Relaxed structures from a DFT study of interstitial C near the interface of SiO2 on the polar faces of 4H-SiC

They can include metastable forms and reference structures, such as a clean host or a free molecule. Learned potentials proposed many of the starting structures, and made any amorphous part.

A periodic cell (C92H8O63Si120, charge -2), relaxed in r2SCAN:
283
Lattice="11.0972 0 0 -0.4268 11.089 0 -0.8096 0.6209 25.9901" pbc="T T T"
C 4.06 4.634 0.485
C 4.937 1.642 0.64
C 3.17 7.626 0.621
C 7.965 1.042 0.727
C 7.043 3.89 0.748
C 0.971 5.302 0.705
C 6.155 6.861 0.69
C 8.276 9.025 0.702
C 10.854 0.111 0.761
C 1.891 2.382 0.757
C 10.02 3.054 0.77
C 9.181 6.069 0.811
C 0.186 8.289 0.804
C 5.307 9.827 0.762
C 2.321 10.559 0.758
Si 3.63 2.907 1.24
Si 2.746 5.847 1.169
Si 6.606 2.183 1.345
Si 5.739 5.119 1.291
Si 4.88 8.098 1.335
Si 7.034 10.326 1.276
Si 1.465 0.662 1.385
Si 0.612 3.584 1.381
Si 8.738 4.319 1.392
Si -0.225 6.582 1.438
Si 7.845 7.316 1.366
Si 1.901 8.813 1.359
Si 9.985 9.496 1.385
Si 4.04 11.049 1.366
Si 9.636 1.369 1.492
C 2.747 5.835 3.08
C 6.604 2.156 3.227
C 3.623 2.904 3.163
C 5.716 5.096 3.158
C 7.863 7.317 3.241
C 4.888 8.118 3.186
C 1.91 8.805 3.241
C 7.043 10.325 3.182
C 4.038 11.053 3.235
C 1.473 0.67 3.26
C 9.611 1.393 3.322
C 0.623 3.611 3.255
C 8.738 4.358 3.254
C -0.226 6.574 3.283
C 10.001 9.521 3.261
Si 5.319 3.403 3.834
Si 2.35 4.151 3.809
Si 6.178 0.437 3.855
Si 3.193 1.192 3.856
Si 0.217 1.902 3.916
Si 8.307 2.64 3.886
Si 10.448 4.847 3.888
Si 7.411 5.591 3.88
Si 4.474 6.412 3.877
Si 1.516 7.062 3.873
Si 9.568 7.799 3.894
Si 6.583 8.579 3.854
Si 3.614 9.314 3.885
Si 0.625 10.024 3.886
Si 8.729 10.758 3.896
C 5.26 6.389 5.597
C 3.794 6.74 5.581
C 6.185 0.438 5.75
C 5.346 3.356 5.746
C 2.337 4.127 5.735
C 6.618 8.674 5.729
C 3.183 1.225 5.759
C 0.208 1.902 5.793
C 8.321 2.623 5.773
C 10.491 4.836 5.773
C 7.617 5.54 5.76
C 1.316 7.12 5.759
C 9.524 7.829 5.774
C 3.603 9.419 5.761
C 0.62 10.047 5.777
C 8.749 10.783 5.778
Si 7.801 7.335 6.34
Si 4.878 8.066 6.312
Si 1.492 0.679 6.391
Si 9.599 1.398 6.382
Si 6.605 2.13 6.372
Si 3.629 2.932 6.378
Si 0.662 3.619 6.376
Si 8.814 4.33 6.38
Si 5.938 5.02 6.392
Si 2.547 5.873 6.405
Si -0.307 6.6 6.373
Si 1.923 8.802 6.366
Si 10.009 9.536 6.387
Si 7.038 10.318 6.382
Si 4.037 11.081 6.377
C 7.848 7.328 8.236
C 4.876 8.053 8.244
C 1.483 0.671 8.294
C 9.585 1.388 8.267
C 6.594 2.12 8.269
C 3.618 2.887 8.288
C 0.645 3.62 8.269
C 8.747 4.339 8.273
C 5.748 5.077 8.274
C 2.724 5.829 8.305
C -0.239 6.576 8.263
C 1.903 8.798 8.275
C 10.008 9.534 8.284
C 7.019 10.286 8.289
C 4.039 11.034 8.289
Si 9.143 6.11 8.83
Si 7.879 0.911 8.916
Si 4.89 1.654 8.933
Si 1.917 2.4 8.919
Si 10.047 3.097 8.863
Si 7.006 3.84 8.86
Si 4.032 4.608 8.898
Si 1.031 5.34 8.925
Si 6.149 6.825 8.854
Si 3.186 7.562 8.881
Si 0.195 8.296 8.89
Si 8.288 9.039 8.89
Si 5.304 9.771 8.891
Si 2.337 10.519 8.902
Si -0.659 11.26 8.902
C 10.054 3.086 10.732
C 6.992 3.836 10.715
C 9.15 6.114 10.69
C 7.88 0.916 10.838
C 1.909 2.405 10.839
C 4.035 4.607 10.826
C 1.037 5.336 10.841
C 6.159 6.823 10.782
C 3.186 7.562 10.817
C 0.19 8.29 10.796
C 8.293 9.039 10.801
C 5.307 9.777 10.819
C 2.326 10.52 10.805
C -0.666 11.268 10.807
C 4.883 1.649 10.876
Si 8.735 4.348 11.116
Si 1.474 0.67 11.409
Si 5.769 5.089 11.386
Si 2.76 5.842 11.447
Si -0.268 6.558 11.402
Si 7.87 7.294 11.386
Si 4.895 8.052 11.448
Si 1.896 8.793 11.411
Si 10.01 9.536 11.395
Si 7.016 10.271 11.435
Si 9.588 1.417 11.456
Si 6.608 2.156 11.459
Si 3.603 2.9 11.495
Si 0.604 3.615 11.465
Si 4.023 10.992 11.469
C 8.741 4.334 12.844
C 1.475 0.672 13.277
C 5.812 5.075 13.282
C -0.29 6.532 13.315
C 7.894 7.267 13.296
C 1.875 8.792 13.299
C 10.012 9.554 13.277
C 7.017 10.273 13.336
C 9.583 1.446 13.448
C 6.619 2.169 13.403
C 0.564 3.62 13.43
C 2.78 5.854 13.368
C 4.914 8.05 13.412
C 4.018 10.975 13.405
C 3.582 2.916 13.473
Si 7.633 5.435 13.809
Si 8.355 2.874 13.897
Si 10.195 4.79 13.869
Si 4.549 6.294 13.925
Si 1.419 7.069 13.9
Si 9.59 7.811 13.857
Si 0.615 10.038 13.89
Si 8.725 10.773 13.936
Si 6.166 0.42 13.967
Si 3.163 1.141 13.964
Si 0.224 1.868 14.002
Si 5.346 3.407 13.969
Si 2.248 4.19 14.047
Si 6.655 8.521 13.967
Si 3.554 9.211 14.03
C 8.716 4.404 15.168
H 1.264 7.144 15.35
O 9.529 7.944 15.495
O 0.67 10.204 15.545
O 6.051 0.418 15.591
O 2.96 1.02 15.604
O 5.503 3.618 15.611
O 4.78 6.161 15.565
O 6.977 8.563 15.611
O 8.726 10.519 15.576
O 0.428 1.652 15.672
O 2.001 4.473 15.674
O 3.325 8.943 15.659
Si 8.476 9.007 16.136
Si 1.534 0.538 16.225
H 8.693 4.447 16.254
Si 5.181 4.912 16.525
Si 6.211 0.744 17.145
H 10.389 1.732 17.079
Si 2.4 5.129 17.104
O 2.44 6.746 17.114
Si 3.078 8.243 17.112
O 7.435 1.784 17.319
O 3.881 4.572 17.431
O 4.874 1.454 17.746
O 6.273 5.28 17.66
O 8.743 8.96 17.708
O 4.54 8.174 17.79
O 1.227 11.499 17.831
O 10.006 1.528 17.945
O 6.071 10.409 17.883
O 2.094 9.1 18.077
O 1.496 4.579 18.331
Si 8.598 2.149 18.382
O 8.716 3.771 18.521
Si 5.57 9.065 18.643
O 8.941 6.48 18.701
Si 8.384 7.988 18.942
Si 1.477 10.322 18.945
Si 4.549 2.211 19.146
O 6.772 8.065 19.056
O 2.988 2.601 19.285
Si 5.878 5.034 19.253
O 5.487 3.478 19.415
Si 8.697 5.074 19.486
O 0.059 10.012 19.646
Si 1.877 3.705 19.658
H 4.829 5.928 19.73
O 8.154 1.447 19.772
O 4.836 9.545 19.986
O 7.222 5.227 20.137
O 0.521 2.996 20.193
O 2.498 10.669 20.177
O 4.965 1.156 20.287
O 9.044 8.586 20.275
O 9.799 4.869 20.64
Si 4.053 10.762 20.684
Si 10.09 9.69 20.821
O 2.427 4.657 20.875
Si 8.66 1.164 21.279
Si -0.519 3.602 21.297
O 9.249 10.986 21.299
O 9.515 2.476 21.715
O 1.034 6.696 21.748
O -0.231 9.024 22.071
O 7.339 0.934 22.197
Si 1.65 5.254 22.182
O 4.522 10.669 22.227
O 0.412 4.214 22.491
Si 0.186 7.634 22.769
Si 5.621 11.529 23.081
O 9.947 6.801 23.192
O 2.536 5.519 23.499
O 5.214 1.581 23.821
O 1.145 7.914 24.04
O 8.83 4.454 24.075
O 4.095 3.701 24.197
O 9.767 2.03 24.306
O 5.076 5.997 24.288
O 3.931 8.184 24.259
O 6.667 8.258 24.265
O 2.373 10.112 24.32
O 8.709 10.379 24.328
O 6.172 10.66 24.302
O 0.001 11.243 24.328
O 2.627 1.576 24.36
Si 9.568 5.879 24.469
Si 3.681 5.178 24.613
Si 4.072 2.214 24.758
Si 5.317 7.515 24.825
Si 2.441 8.562 24.778
Si 7.319 9.669 24.848
Si 1.5 11.317 24.914
Si 9.635 11.628 24.896
Si 8.802 3.124 25.044
O 7.451 2.14 25.311
O -0.113 5.671 25.261
O 8.518 6.756 25.342
H 6.284 4.49 25.645
H 1.002 3.012 25.652
H -0.641 8.868 25.699
H 4.465 10.477 25.662

A periodic cell (C92H8O63Si120, charge -1, net moment 1 μB), relaxed in r2SCAN:
283
Lattice="11.0972 0 0 -0.4268 11.089 0 -0.8096 0.6209 25.9901" pbc="T T T"
C 4.055 4.628 0.456
C 4.924 1.634 0.638
C 0.933 5.284 0.63
C 6.154 6.863 0.65
C 3.161 7.624 0.579
C 7.948 1.034 0.73
C 1.88 2.377 0.749
C 7.031 3.874 0.73
C 8.268 9.023 0.691
C 5.296 9.828 0.742
C 2.312 10.553 0.745
C 10.843 0.109 0.754
C 9.998 3.044 0.758
C 9.163 6.061 0.795
C 0.175 8.284 0.793
Si 2.692 5.833 1.054
Si 3.62 2.902 1.225
Si 5.748 5.122 1.239
Si 6.586 2.175 1.347
Si 7.837 7.316 1.343
Si 4.877 8.095 1.279
Si 1.894 8.806 1.332
Si 7.022 10.32 1.263
Si 1.456 0.657 1.373
Si 0.591 3.575 1.358
Si 8.724 4.31 1.375
Si -0.239 6.571 1.408
Si 9.977 9.494 1.372
Si 4.028 11.038 1.359
Si 9.621 1.363 1.483
C 2.624 5.801 2.926
C 5.736 5.119 3.12
C 4.884 8.063 3.145
C 6.577 2.164 3.236
C 3.618 2.899 3.156
C 0.596 3.595 3.236
C 8.721 4.35 3.246
C 7.862 7.321 3.228
C 1.906 8.794 3.224
C 7.024 10.312 3.183
C 4.03 11.018 3.241
C 1.466 0.663 3.253
C 9.59 1.384 3.317
C -0.248 6.564 3.264
C 9.996 9.518 3.254
Si 4.316 6.294 3.572
Si 3.189 1.175 3.849
Si 5.294 3.437 3.844
Si 2.328 4.13 3.786
Si 7.421 5.595 3.84
Si 1.494 7.052 3.821
Si 6.571 8.564 3.825
Si 6.163 0.435 3.854
Si 0.199 1.889 3.906
Si 8.287 2.633 3.882
Si 10.433 4.836 3.876
Si 9.568 7.798 3.877
Si 3.619 9.254 3.867
Si 0.623 10.016 3.872
Si 8.719 10.749 3.89
C 3.894 6.182 5.226
C 2.25 4.045 5.717
C 7.544 5.581 5.742
C 1.358 7.085 5.733
C 6.649 8.644 5.734
C 6.174 0.432 5.757
C 3.194 1.18 5.758
C 0.182 1.869 5.787
C 8.301 2.628 5.771
C 5.325 3.422 5.761
C 10.453 4.832 5.765
C 9.556 7.824 5.764
C 3.628 9.287 5.778
C 0.635 10.027 5.77
C 8.745 10.773 5.777
C 4.951 6.502 6.094
Si 2.561 5.789 6.296
Si 1.488 0.666 6.394
Si 9.581 1.393 6.386
Si 6.587 2.151 6.383
Si 3.606 2.92 6.373
Si 0.605 3.583 6.379
Si 8.77 4.345 6.374
Si -0.284 6.583 6.37
Si 7.863 7.343 6.356
Si 1.908 8.77 6.377
Si 10.019 9.536 6.391
Si 7.05 10.321 6.397
Si 4.04 11.031 6.392
Si 5.911 5.07 6.473
Si 5 8.219 6.499
C 2.777 5.853 8.228
C 7.869 7.34 8.248
C 1.491 0.676 8.294
C 9.591 1.399 8.269
C 6.597 2.132 8.28
C 3.624 2.899 8.284
C 0.65 3.627 8.266
C 8.751 4.353 8.268
C 5.791 5.089 8.343
C -0.218 6.583 8.255
C 1.916 8.8 8.279
C 10.022 9.541 8.285
C 7.033 10.301 8.304
C 4.048 11.038 8.302
C 4.924 8.136 8.373
Si 9.166 6.115 8.841
Si 7.893 0.928 8.932
Si 4.893 1.669 8.945
Si 1.923 2.409 8.922
Si 10.055 3.111 8.868
Si 7.029 3.842 8.897
Si 4.054 4.621 8.903
Si 1.067 5.354 8.898
Si 6.184 6.845 8.926
Si 3.208 7.579 8.904
Si 0.207 8.303 8.9
Si 8.307 9.055 8.911
Si 2.344 10.528 8.916
Si -0.651 11.272 8.911
Si 5.332 9.832 8.981
C 10.068 3.101 10.734
C 7.014 3.841 10.743
C 9.171 6.124 10.697
C 1.924 2.417 10.838
C 4.051 4.623 10.829
C 1.068 5.352 10.821
C 6.185 6.84 10.823
C 3.206 7.575 10.827
C 0.206 8.303 10.8
C 8.309 9.053 10.816
C 2.342 10.532 10.814
C -0.653 11.281 10.812
C 7.897 0.931 10.851
C 4.895 1.666 10.886
C 5.33 9.816 10.877
Si 8.754 4.359 11.137
Si 1.488 0.683 11.419
Si 5.787 5.097 11.409
Si -0.243 6.569 11.405
Si 7.898 7.308 11.415
Si 1.911 8.806 11.424
Si 10.028 9.55 11.409
Si 9.605 1.433 11.47
Si 6.623 2.166 11.483
Si 3.615 2.915 11.506
Si 0.623 3.631 11.463
Si 2.78 5.854 11.46
Si 4.915 8.075 11.479
Si 7.041 10.292 11.472
Si 4.032 11.017 11.502
C 8.76 4.348 12.861
C 1.491 0.687 13.282
C 5.829 5.087 13.298
C -0.268 6.543 13.316
C 7.918 7.28 13.316
C 1.892 8.805 13.306
C 10.031 9.567 13.286
C 6.634 2.18 13.421
C 0.582 3.635 13.425
C 2.797 5.868 13.373
C 4.931 8.065 13.432
C 7.04 10.288 13.362
C 4.028 10.992 13.425
C 9.6 1.46 13.456
C 3.597 2.931 13.478
Si 7.652 5.446 13.829
Si 8.373 2.886 13.914
Si 10.216 4.803 13.88
Si 4.565 6.307 13.943
Si 1.437 7.082 13.909
Si 9.614 7.824 13.871
Si 0.634 10.054 13.9
Si 6.18 0.431 13.99
Si 3.175 1.159 13.982
Si 0.241 1.884 14.008
Si 5.36 3.419 13.986
Si 6.676 8.534 13.99
Si 3.567 9.226 14.049
Si 8.747 10.786 13.957
Si 2.263 4.204 14.053
C 8.739 4.415 15.184
H 1.278 7.157 15.356
O 9.558 7.958 15.507
O 6.051 0.417 15.607
O 2.968 1.045 15.617
O 5.511 3.628 15.624
O 4.79 6.169 15.579
O 7.003 8.571 15.627
O 0.687 10.222 15.551
O 8.755 10.529 15.594
O 0.441 1.671 15.675
O 2.007 4.487 15.674
O 3.329 8.951 15.67
Si 1.543 0.556 16.239
Si 8.502 9.016 16.155
H 8.719 4.457 16.27
Si 5.185 4.919 16.544
H 10.396 1.751 17.094
Si 2.399 5.136 17.112
O 2.439 6.753 17.119
Si 3.08 8.248 17.124
Si 6.218 0.746 17.162
O 7.442 1.787 17.316
O 3.88 4.577 17.438
O 6.274 5.284 17.678
O 8.761 8.964 17.725
O 4.882 1.455 17.763
O 4.545 8.176 17.793
O 1.229 11.509 17.842
O 6.083 10.41 17.892
O 10.01 1.53 17.954
O 2.095 9.108 18.082
O 1.49 4.575 18.328
Si 8.599 2.151 18.385
O 8.715 3.772 18.525
Si 5.575 9.065 18.649
O 8.942 6.479 18.702
Si 8.388 7.985 18.951
Si 1.474 10.326 18.952
O 6.776 8.065 19.06
Si 4.551 2.213 19.161
O 2.988 2.601 19.286
Si 5.88 5.037 19.272
O 5.485 3.481 19.432
Si 8.698 5.075 19.49
O 0.054 10.014 19.648
Si 1.872 3.7 19.654
H 4.831 5.933 19.749
O 8.145 1.443 19.769
O 4.834 9.546 19.986
O 0.518 2.987 20.189
O 7.227 5.229 20.151
O 2.493 10.668 20.187
O 4.958 1.157 20.306
O 9.045 8.578 20.288
O 9.804 4.867 20.641
Si 4.048 10.758 20.687
Si 10.086 9.69 20.822
O 2.417 4.655 20.872
Si 8.654 1.161 21.274
Si -0.523 3.594 21.291
O 9.242 10.984 21.301
O 9.508 2.473 21.712
O 1.012 6.685 21.747
O -0.233 9.028 22.075
O 7.335 0.93 22.199
Si 1.634 5.246 22.174
O 4.519 10.653 22.23
O 0.403 4.202 22.492
Si 0.16 7.626 22.757
Si 5.616 11.521 23.072
O 9.906 6.805 23.169
O 2.526 5.51 23.49
O 5.205 1.566 23.819
O 1.12 7.897 24.036
O 8.76 4.445 24.058
O 4.109 3.693 24.186
O 3.92 8.183 24.224
O 6.664 8.262 24.233
O 9.739 2.03 24.3
O 5.074 5.995 24.261
O 2.354 10.114 24.287
O 8.707 10.373 24.322
O 6.167 10.664 24.306
O -0.011 11.256 24.32
O 2.617 1.583 24.357
Si 9.51 5.868 24.427
Si 3.684 5.169 24.582
Si 4.068 2.207 24.748
Si 2.427 8.564 24.736
Si 5.312 7.518 24.781
Si 7.314 9.667 24.83
Si 1.49 11.319 24.895
Si 9.622 11.63 24.884
Si 8.766 3.118 25.03
O -0.176 5.619 25.212
O 7.423 2.128 25.315
O 8.486 6.752 25.327
H 0.995 3.006 25.643
H 6.274 4.45 25.628
H 4.458 10.499 25.642
H -0.651 8.866 25.687

A periodic cell (C92H8O63Si120), relaxed in r2SCAN:
283
Lattice="11.0972 0 0 -0.4268 11.089 0 -0.8096 0.6209 25.9901" pbc="T T T"
C 4.053 4.612 0.461
C 4.924 1.612 0.636
C 0.933 5.27 0.636
C 3.154 7.607 0.582
C 10.844 0.092 0.747
C 7.951 1.009 0.725
C 1.882 2.361 0.741
C 7.036 3.849 0.722
C 6.149 6.844 0.658
C 8.267 9.005 0.688
C 2.311 10.538 0.741
C 10.001 3.023 0.753
C 9.161 6.042 0.787
C 0.173 8.27 0.788
C 5.293 9.795 0.765
Si 2.695 5.822 1.056
Si 3.623 2.881 1.214
Si 5.754 5.096 1.222
Si 6.59 2.148 1.334
Si 0.591 3.556 1.346
Si 7.837 7.3 1.335
Si 4.862 8.061 1.293
Si 1.889 8.796 1.324
Si 7.022 10.293 1.263
Si 1.455 0.642 1.363
Si 8.73 4.288 1.361
Si -0.244 6.559 1.395
Si 9.975 9.481 1.364
Si 4.024 11.018 1.355
Si 9.624 1.342 1.476
C 2.634 5.799 2.952
C 5.764 5.07 3.116
C 1.468 0.654 3.247
C 6.59 2.129 3.226
C 3.623 2.885 3.15
C 0.6 3.582 3.228
C 8.733 4.328 3.235
C 7.857 7.305 3.224
C 4.851 8.004 3.181
C 1.898 8.787 3.222
C 9.993 9.507 3.249
C 7.016 10.278 3.188
C 4.029 10.999 3.242
C 9.593 1.363 3.314
C -0.257 6.554 3.255
Si 4.352 6.198 3.559
Si 3.187 1.162 3.847
Si 5.315 3.387 3.827
Si 2.321 4.11 3.771
Si 7.451 5.574 3.828
Si 1.461 7.055 3.807
Si 6.555 8.531 3.835
Si 6.164 0.409 3.854
Si 0.201 1.878 3.901
Si 8.297 2.613 3.875
Si 10.439 4.824 3.867
Si 9.561 7.793 3.873
Si 3.607 9.249 3.87
Si 0.616 10.015 3.87
Si 8.714 10.73 3.888
C 3.955 6.122 5.279
C 5.354 3.413 5.741
C 2.305 4.107 5.702
C 7.6 5.572 5.724
C 1.345 7.127 5.721
C 6.602 8.591 5.75
C 6.172 0.419 5.755
C 3.198 1.193 5.755
C 0.2 1.889 5.782
C 8.314 2.621 5.764
C 10.477 4.841 5.755
C 9.552 7.832 5.76
C 3.611 9.283 5.788
C 0.625 10.047 5.769
C 8.732 10.76 5.776
C 4.963 6.488 6.095
Si 2.525 5.87 6.331
Si 1.492 0.682 6.399
Si 9.589 1.392 6.386
Si 6.604 2.138 6.379
Si 3.632 2.934 6.371
Si 0.635 3.611 6.374
Si 8.804 4.334 6.371
Si 5.985 5.057 6.415
Si -0.29 6.597 6.37
Si 7.87 7.334 6.363
Si 1.886 8.804 6.391
Si 10.014 9.542 6.396
Si 7.032 10.302 6.405
Si 4.037 11.039 6.399
Si 4.949 8.219 6.57
C 2.768 5.884 8.234
C 7.868 7.347 8.247
C 1.492 0.69 8.293
C 9.594 1.406 8.264
C 6.599 2.141 8.27
C 3.628 2.916 8.275
C 0.659 3.643 8.257
C 8.756 4.361 8.258
C 5.781 5.117 8.29
C -0.219 6.597 8.251
C 1.908 8.818 8.286
C 10.019 9.551 8.286
C 7.028 10.306 8.306
C 4.045 11.05 8.304
C 4.914 8.154 8.411
Si 9.167 6.124 8.843
Si 7.895 0.937 8.933
Si 4.894 1.683 8.946
Si 1.927 2.423 8.924
Si 10.06 3.119 8.866
Si 7.028 3.857 8.876
Si 4.052 4.64 8.891
Si 1.059 5.369 8.908
Si 6.185 6.86 8.933
Si 3.194 7.603 8.935
Si 0.201 8.317 8.909
Si 8.307 9.065 8.918
Si 2.341 10.546 8.926
Si -0.65 11.282 8.916
Si 5.33 9.854 9.002
C 10.068 3.114 10.728
C 7.006 3.862 10.721
C 9.171 6.137 10.694
C 7.896 0.945 10.847
C 1.923 2.431 10.834
C 4.05 4.641 10.815
C 1.066 5.365 10.822
C 6.182 6.852 10.822
C 3.2 7.591 10.84
C 0.202 8.315 10.803
C 8.306 9.066 10.817
C 2.341 10.546 10.818
C -0.654 11.293 10.812
C 4.893 1.68 10.881
C 5.328 9.832 10.887
Si 8.751 4.372 11.131
Si 1.486 0.698 11.424
Si 5.784 5.112 11.409
Si -0.246 6.581 11.412
Si 7.897 7.32 11.419
Si 1.905 8.822 11.437
Si 10.025 9.563 11.416
Si 9.604 1.446 11.474
Si 6.621 2.181 11.478
Si 3.614 2.931 11.505
Si 0.621 3.643 11.467
Si 2.777 5.867 11.466
Si 4.913 8.089 11.49
Si 7.041 10.307 11.479
Si 4.029 11.033 11.511
C 8.754 4.358 12.854
C 1.489 0.701 13.283
C 5.826 5.098 13.292
C -0.272 6.554 13.316
C 7.915 7.291 13.315
C 1.888 8.819 13.311
C 10.029 9.58 13.288
C 6.631 2.194 13.412
C 0.579 3.648 13.423
C 2.795 5.879 13.373
C 4.93 8.077 13.434
C 7.039 10.302 13.364
C 4.025 11.007 13.428
C 9.598 1.473 13.454
C 3.594 2.945 13.473
Si 7.649 5.457 13.826
Si 8.369 2.898 13.912
Si 10.21 4.814 13.877
Si 4.564 6.318 13.946
Si 1.433 7.094 13.914
Si 9.611 7.836 13.875
Si 0.631 10.069 13.906
Si 6.178 0.446 13.992
Si 3.172 1.174 13.985
Si 0.239 1.897 14.013
Si 5.357 3.432 13.985
Si 6.675 8.547 13.994
Si 8.746 10.799 13.963
Si 2.259 4.217 14.056
Si 3.564 9.239 14.056
C 8.733 4.427 15.178
H 1.273 7.165 15.36
O 9.557 7.969 15.507
O 6.051 0.437 15.605
O 2.964 1.062 15.618
O 5.512 3.638 15.62
O 4.793 6.177 15.578
O 7.003 8.583 15.628
O 0.685 10.238 15.553
O 8.754 10.54 15.596
O 0.438 1.685 15.676
O 2.001 4.497 15.673
O 3.327 8.96 15.672
Si 1.54 0.571 16.245
Si 8.502 9.028 16.161
H 8.713 4.469 16.264
Si 5.185 4.927 16.546
H 10.397 1.76 17.108
Si 2.397 5.144 17.114
O 2.438 6.76 17.115
Si 3.079 8.255 17.129
Si 6.22 0.752 17.165
O 7.442 1.795 17.317
O 3.877 4.582 17.433
O 6.274 5.29 17.678
O 8.763 8.972 17.729
O 1.653 0.43 17.846
O 4.882 1.453 17.77
O 4.544 8.181 17.794
O 6.087 10.411 17.882
O 10.006 1.527 17.962
O 2.092 9.117 18.081
O 1.489 4.581 18.33
Si 8.598 2.155 18.39
O 8.718 3.776 18.524
Si 5.578 9.07 18.646
O 8.945 6.484 18.701
Si 8.388 7.989 18.953
Si 1.472 10.334 18.954
O 6.777 8.069 19.058
Si 4.551 2.218 19.165
O 2.988 2.604 19.284
Si 5.881 5.043 19.273
O 5.486 3.487 19.429
Si 8.7 5.08 19.489
Si 1.871 3.7 19.652
H 4.831 5.938 19.75
O 0.054 10.019 19.651
O 8.139 1.446 19.773
O 4.839 9.558 19.982
O 0.518 2.988 20.19
O 7.229 5.233 20.151
O 2.492 10.673 20.188
O 4.956 1.167 20.317
O 9.043 8.581 20.292
O 9.804 4.871 20.642
Si 4.047 10.764 20.684
Si 10.084 9.694 20.821
O 2.419 4.653 20.873
Si 8.654 1.163 21.274
Si -0.525 3.596 21.288
O 9.244 10.988 21.308
O 9.504 2.476 21.715
O 1.018 6.689 21.746
O -0.238 9.029 22.079
O 7.341 0.923 22.209
Si 1.632 5.244 22.169
O 4.515 10.65 22.231
O 0.399 4.206 22.494
Si 0.158 7.625 22.75
Si 5.617 11.511 23.069
O 9.911 6.795 23.169
O 2.521 5.509 23.493
O 5.213 1.557 23.827
O 1.11 7.892 24.041
O 8.766 4.431 24.062
O 4.097 3.679 24.191
O 3.917 8.161 24.23
O 6.662 8.242 24.241
O 9.75 2.013 24.294
O 5.076 5.974 24.275
O 2.367 10.1 24.296
O 8.703 10.356 24.32
O 6.156 10.646 24.309
O -0.01 11.227 24.318
O 2.612 1.568 24.355
Si 9.519 5.855 24.421
Si 3.677 5.157 24.576
Si 4.065 2.189 24.74
Si 2.423 8.547 24.731
Si 5.309 7.501 24.78
Si 7.308 9.654 24.823
Si 1.49 11.302 24.887
Si 9.622 11.61 24.872
Si 8.774 3.097 25.02
O -0.168 5.608 25.218
O 7.436 2.098 25.313
O 8.493 6.74 25.323
H 0.998 2.99 25.635
H 6.278 4.425 25.62
H -0.651 8.856 25.682
H 4.453 10.441 25.662
